Relaxed structures: bilayer VTe2

The layers stand free in vacuum.

One layer alone (6 Te and 3 V atoms), relaxed in r2SCAN+rVV10:
9
Lattice="3.6739 -0.0008 0 -1.839 9.5888 0 0 0 25.92" pbc="T T F"
Te 0 2.123 14.499
Te 1.836 5.248 14.459
Te -0.001 8.471 14.732
V 0 6.122 16.208
V 0.001 0.217 16.292
V 1.837 3.169 16.251
Te 1.837 7.456 17.767
Te 1.838 1.089 18.041
Te 0 4.217 18.001
